Relaxed point defects in TiSnO4 (Cmmm)

Each is one defect in a periodic cell, named by the atoms that it adds and removes. Nearby atoms may have rearranged, and its site needn't be the most stable one. Unless it was free, the lattice is the bulk crystal's, which may come from another functional.

Pt in place of one Ti atom (O52PtSn13Ti12, charge +2, atomic moments summing to 1.8 μB), loosely relaxed in r2SCAN:
78
Lattice="-6.6187 6.6434 3.0713 3.3094 3.3217 9.214 3.3094 9.9651 0" pbc="T T T"
O -0.001 1.227 1.523
Sn 0.001 3.354 1.525
O 0.002 5.415 1.541
O -0.007 7.904 1.544
Sn -0.017 9.974 1.549
O -0.001 12.04 1.533
Ti -3.304 9.945 2.988
O -1.342 3.299 3.059
O 1.342 3.294 3.056
O -4.661 6.642 3.074
O -1.982 6.644 3.072
Ti 0.004 6.657 3.129
O 1.965 6.675 3.066
O -5.27 9.938 3.066
O -1.346 9.962 3.085
O 1.36 9.966 3.062
O -1.966 13.296 3.071
Ti 0.004 13.279 3.06
Ti 3.311 9.971 3.257
Sn 0.003 3.343 4.595
O 0.007 5.406 4.599
Sn -3.288 6.626 4.626
O 0.003 7.891 4.617
O -3.312 8.697 4.59
O 3.317 8.717 4.637
Sn 0.007 9.966 4.615
O -3.32 11.198 4.59
O 3.313 11.229 4.626
O -0.002 12.041 4.604
Sn -3.311 13.26 4.605
O -0.002 14.528 4.596
O -3.306 15.382 4.597
Ti -3.31 9.952 6.016
O 1.362 3.328 6.146
O 1.973 6.619 6.149
O -1.355 9.959 6.138
O 1.357 9.97 6.145
O -1.97 13.311 6.133
Ti -0.002 13.281 6.108
O 1.959 13.299 6.123
O -1.359 16.601 6.136
O -1.958 6.63 6.16
Ti 0.004 6.648 6.178
Ti 3.312 9.978 6.267
O -3.315 11.212 7.645
O 3.308 4.547 7.688
O 0.003 5.4 7.687
Sn 3.313 6.669 7.68
O 0.004 7.887 7.679
O -3.311 8.701 7.656
O 3.322 8.731 7.693
Sn -0.004 9.963 7.668
O 3.313 11.232 7.692
O -0.001 12.038 7.665
Sn -3.308 13.287 7.676
Sn 3.29 13.302 7.656
O -0.005 14.523 7.684
Sn -0.001 16.586 7.689
Ti -3.308 9.959 9.027
Ti -0.002 6.649 9.226
O 1.967 6.631 9.212
O -1.357 9.964 9.221
O 1.347 9.967 9.199
O 5.272 9.989 9.217
O -1.964 13.254 9.216
Ti -0.002 13.273 9.156
O 1.984 13.285 9.21
O 4.661 13.287 9.211
O -1.341 16.634 9.226
O 1.344 16.629 9.224
Ti 3.305 9.983 9.297
Sn 0.018 9.954 10.736
O 0.009 12.025 10.738
O -0.002 14.513 10.742
O 0.002 7.889 10.75
Sn -0.001 16.574 10.756
O 0.002 18.699 10.755
Pt 0 19.923 12.281

Pt in place of one Ti atom (O52PtSn13Ti12, charge -2), loosely relaxed in r2SCAN:
78
Lattice="-6.6187 6.6434 3.0713 3.3094 3.3217 9.214 3.3094 9.9651 0" pbc="T T T"
O 0.009 5.465 1.523
O -0.008 7.917 1.548
Sn 0.009 9.985 1.541
Sn -0.002 3.451 1.554
O 0.019 12.056 1.577
O -0.011 1.544 2.092
O -1.378 3.517 3.108
O 1.364 3.515 3.094
O -4.605 6.647 3.071
O -1.959 6.648 3.076
Pt -6.615 6.652 3.072
Ti 0.002 6.718 3.068
O 1.963 6.661 3.066
O -5.276 9.946 3.092
Ti -3.307 9.958 3.123
O -1.348 9.969 3.073
O 1.322 9.956 3.098
Ti 3.31 10.052 3.053
O -1.964 13.332 3.054
Ti 0.009 13.298 3.077
Sn -0.003 3.333 4.601
O 0.006 5.429 4.624
Sn -3.316 6.666 4.62
O -0.005 7.909 4.61
O -3.31 8.737 4.608
Sn 0 9.985 4.617
O -3.3 11.255 4.553
O 0.015 12.06 4.584
Sn -3.308 13.352 4.594
O -0.027 14.552 4.635
O 3.276 8.699 4.652
O 3.325 11.231 4.737
O -3.314 15.394 4.696
O 1.334 3.363 6.115
O -1.95 6.641 6.142
Ti 0.011 6.611 6.136
Ti 3.329 9.914 6.101
O -1.336 10 6.133
O -1.962 13.292 6.133
Ti -0.002 13.338 6.145
O 1.96 13.307 6.144
O 1.973 6.659 6.151
O 1.346 9.949 6.153
Ti -3.32 10.033 6.182
O -1.324 16.584 6.169
O -3.315 8.717 7.549
O 3.321 4.553 7.588
O 0.038 5.398 7.649
O -3.266 11.249 7.633
Sn 3.318 6.595 7.694
O -0.006 7.89 7.701
O 3.31 8.691 7.732
Sn 0.009 9.966 7.669
O 3.32 11.212 7.679
O 0.015 12.041 7.675
Sn -3.304 13.296 7.676
Sn 3.327 13.283 7.665
O 0.003 14.521 7.661
Sn 0.012 16.616 7.685
O 1.973 6.617 9.232
Ti 0.001 6.652 9.204
Ti -3.3 9.895 9.231
O -1.314 9.993 9.187
O 1.358 9.978 9.211
Ti 3.318 9.987 9.159
O 5.287 10 9.194
Ti 0.009 13.238 9.213
O -1.955 13.289 9.219
O 1.968 13.303 9.208
O 4.614 13.304 9.214
O -1.354 16.434 9.191
O 1.387 16.433 9.177
O 0.02 18.408 10.198
O -0.01 7.894 10.709
Sn 0.001 9.965 10.743
O 0.019 12.034 10.735
Sn 0.013 16.5 10.73
O 0.001 14.484 10.762

Pt in place of one Ti atom (O52PtSn13Ti12, charge +1, atomic moments summing to 0.9 μB), loosely relaxed in r2SCAN:
78
Lattice="-6.6187 6.6434 3.0713 3.3094 3.3217 9.214 3.3094 9.9651 0" pbc="T T T"
Sn -0.001 3.322 1.533
O -0.003 5.402 1.539
O -0.006 7.895 1.54
O 0.003 12.04 1.534
O -0.004 1.244 1.575
Sn -0.004 9.971 1.553
Ti -3.305 9.961 3.007
O -1.348 3.319 3.067
O 1.343 3.315 3.065
O -4.664 6.648 3.073
O -1.989 6.648 3.071
Ti 0 6.65 3.112
O 1.96 6.659 3.068
O -5.269 9.949 3.067
O -1.35 9.965 3.08
O 1.343 9.958 3.079
O -1.964 13.293 3.071
Ti 0.001 13.283 3.065
Pt -3.309 16.598 3.07
Ti 3.31 9.985 3.199
Sn -0.004 3.336 4.599
O 0 5.405 4.598
Sn -3.301 6.639 4.631
O -0.005 7.887 4.615
O -3.311 8.711 4.6
O 3.315 8.717 4.62
Sn 0.001 9.964 4.614
O -3.317 11.208 4.597
O 3.307 11.224 4.619
O -0.004 12.043 4.606
Sn -3.311 13.283 4.603
O -0.007 14.535 4.597
O -3.307 15.372 4.627
O 1.348 3.328 6.129
O 1.97 6.631 6.144
Ti -3.317 9.965 6.05
O -1.354 9.964 6.139
O 1.355 9.964 6.143
O -1.969 13.298 6.137
Ti -0.003 13.283 6.118
O 1.954 13.297 6.13
O -1.953 6.632 6.153
Ti 0.004 6.645 6.168
Ti 3.319 9.965 6.234
O -1.346 16.602 6.153
O 3.309 4.556 7.661
O 0.008 5.393 7.685
Sn 3.312 6.647 7.676
O 0.005 7.885 7.677
O -3.305 8.705 7.664
O 3.318 8.72 7.686
Sn 0.001 9.964 7.668
O -3.313 11.213 7.662
O 3.313 11.217 7.682
O 0.007 12.042 7.667
Sn -3.308 13.287 7.678
Sn 3.303 13.289 7.652
O 0.002 14.524 7.684
Sn 0.005 16.593 7.683
Ti -3.308 9.945 9.084
Ti 0.001 6.645 9.221
O 1.968 6.634 9.211
O -1.34 9.971 9.204
O 1.351 9.964 9.202
O 5.269 9.978 9.216
O -1.957 13.27 9.214
Ti 0.002 13.28 9.174
O 1.991 13.281 9.212
O 4.665 13.281 9.209
O -1.34 16.614 9.218
O 1.349 16.609 9.217
Ti 3.305 9.967 9.278
O -0.001 7.889 10.749
Sn 0.006 9.957 10.731
O 0.008 12.033 10.743
O 0.004 14.526 10.743
O 0.005 18.684 10.702
Sn 0.002 16.608 10.754

Pt in place of one Ti atom (O128PtSn32Ti31), loosely relaxed in r2SCAN:
192
Lattice="0 13.2868 0 0 6.6434 -12.2853 -13.2375 6.6434 0" pbc="T T T"
Sn 0 9.964 -10.752
O -3.306 11.209 -10.751
O 0.001 12.04 -10.753
Sn -3.312 13.287 -10.751
O -6.623 14.53 -10.75
O -0.001 14.532 -10.753
O -3.306 15.364 -10.752
Sn 0 16.608 -10.752
O -9.931 17.852 -10.752
O -6.615 18.686 -10.75
Sn -9.926 19.93 -10.752
O -9.93 22.008 -10.752
O -0.002 7.894 -10.686
O -3.315 8.721 -10.745
Sn -6.619 9.965 -10.749
O -9.922 11.208 -10.745
O -6.622 12.042 -10.75
Sn -9.931 13.286 -10.738
O -9.92 15.364 -10.744
Sn -6.619 16.608 -10.749
O -3.317 17.852 -10.744
O 0.001 18.678 -10.686
Sn -3.307 19.93 -10.738
O -6.615 21.174 -10.75
O -1.97 6.642 -9.195
Ti 0 6.642 -9.166
Ti -9.929 9.965 -9.213
O -7.964 9.962 -9.214
O -5.273 9.968 -9.214
Ti -3.309 9.965 -9.213
O -1.344 9.963 -9.211
O -11.268 13.287 -9.196
O -8.58 13.286 -9.207
Ti -6.619 13.287 -9.213
O -4.656 13.287 -9.216
O -1.962 13.286 -9.218
Ti 0 13.286 -9.223
O -11.893 16.605 -9.212
Ti -9.928 16.608 -9.213
O -7.964 16.612 -9.213
O -5.274 16.605 -9.213
Ti -3.31 16.608 -9.213
O -1.344 16.61 -9.212
O -11.275 19.93 -9.218
O -8.581 19.93 -9.216
Ti -6.618 19.93 -9.213
O -4.658 19.931 -9.208
O -11.894 23.253 -9.212
O 0 5.395 -7.66
Sn -3.311 6.642 -7.667
O -6.619 7.888 -7.677
O 0 7.891 -7.661
O -3.313 8.721 -7.676
Sn -6.619 9.965 -7.678
Sn 0.001 9.969 -7.676
O -9.925 11.208 -7.676
O -3.309 11.21 -7.678
O -6.619 12.042 -7.678
O 0 12.043 -7.686
Sn -9.926 13.287 -7.668
Sn -3.309 13.286 -7.682
O -6.62 14.531 -7.677
O 0 14.53 -7.686
O -9.924 15.365 -7.676
O -3.309 15.362 -7.678
Sn -6.619 16.608 -7.678
Sn 0 16.604 -7.677
O -9.929 17.854 -7.678
O -3.314 17.851 -7.676
O -6.617 18.685 -7.677
Sn -9.928 19.93 -7.682
O -9.928 22.006 -7.678
O -1.962 13.286 -6.15
Ti 0 13.287 -6.16
O -11.276 19.93 -6.151
Ti -6.619 6.643 -6.142
O -4.657 6.643 -6.137
O -1.962 6.642 -6.134
Ti 0 6.642 -6.125
O -11.892 9.964 -6.142
Ti -9.926 9.965 -6.142
O -7.964 9.966 -6.143
O -5.274 9.964 -6.142
Ti -3.311 9.964 -6.142
O -1.346 9.965 -6.142
O -11.276 13.287 -6.134
O -8.58 13.286 -6.137
Ti -6.619 13.287 -6.142
O -4.657 13.287 -6.148
O -11.891 16.608 -6.142
Ti -9.926 16.608 -6.142
O -7.964 16.609 -6.142
O -5.274 16.607 -6.142
Ti -3.311 16.608 -6.142
O -1.346 16.608 -6.142
O -8.58 19.929 -6.148
Sn 0 3.325 -4.608
O -3.31 4.567 -4.607
O 0 5.399 -4.598
Sn -3.309 6.643 -4.603
O -6.62 7.888 -4.607
O 0 7.886 -4.598
O -9.923 8.722 -4.609
O -3.309 8.719 -4.607
Sn -6.618 9.965 -4.607
Sn 0 9.96 -4.608
O -9.928 11.21 -4.607
O -3.313 11.208 -4.609
O -6.617 12.042 -4.607
O 0 12.038 -4.624
Sn -9.929 13.286 -4.603
Sn -3.312 13.286 -4.617
O -6.619 14.531 -4.607
O 0 14.534 -4.626
O -9.927 15.363 -4.606
O -3.312 15.365 -4.609
Sn -6.619 16.608 -4.606
O -9.925 17.852 -4.608
O -6.619 18.685 -4.607
Sn -9.926 19.93 -4.617
Ti -3.309 3.321 -3.072
O -1.344 3.32 -3.073
O -8.579 6.643 -3.077
Ti -6.62 6.643 -3.072
O -4.656 6.643 -3.069
O -1.962 6.642 -3.067
Ti 0 6.642 -3.062
O -11.893 9.963 -3.073
Ti -9.928 9.965 -3.071
O -7.964 9.968 -3.071
O -5.274 9.961 -3.071
Ti -3.309 9.965 -3.071
O -1.344 9.967 -3.073
O -11.275 13.287 -3.067
O -8.581 13.286 -3.069
Ti -6.618 13.287 -3.072
O -4.658 13.287 -3.078
O -1.97 13.285 -3.089
Ti 0 13.285 -3.117
O -11.894 16.61 -3.073
Ti -9.928 16.608 -3.071
O -7.964 16.605 -3.071
O -5.273 16.611 -3.071
O -11.267 19.931 -3.089
O -0.001 1.251 -1.599
O -13.236 18.678 -1.599
Sn 0.001 3.32 -1.533
O -3.307 4.565 -1.533
O -6.622 5.399 -1.535
O 0.001 5.397 -1.531
Sn -9.93 6.643 -1.547
Sn -3.312 6.643 -1.533
O -6.623 7.887 -1.535
O -0.001 7.889 -1.531
O -9.92 8.721 -1.541
O -3.306 8.721 -1.533
Sn -6.619 9.965 -1.536
Sn 0 9.964 -1.533
O -9.932 11.209 -1.533
O -3.318 11.208 -1.541
O -6.615 12.043 -1.535
Sn -9.926 13.286 -1.533
Sn -3.307 13.287 -1.547
O -6.615 14.531 -1.535
O -9.931 15.364 -1.533
O -3.315 15.365 -1.54
Sn -6.618 16.608 -1.536
O -9.922 17.852 -1.54
Pt 0 -0.001 0.001
O -5.273 3.322 0.001
Ti -3.31 3.317 0
O -1.345 3.307 0
O -11.247 6.646 0
O -8.594 6.642 0.001
Ti -6.626 6.642 0
O -4.66 6.643 0
O -1.963 6.642 0
Ti 0 6.643 0.001
O -11.892 9.949 0.001
Ti -9.926 9.959 0
O -7.964 9.965 0
O -5.274 9.964 0.001
Ti -3.311 9.97 0
O -1.345 9.98 0
O -11.275 13.287 0
O -8.578 13.287 0
Ti -6.611 13.288 0
O -4.643 13.287 0
O -1.99 13.283 0
O -11.892 16.622 0
Ti -9.927 16.613 0
O -7.964 16.608 0
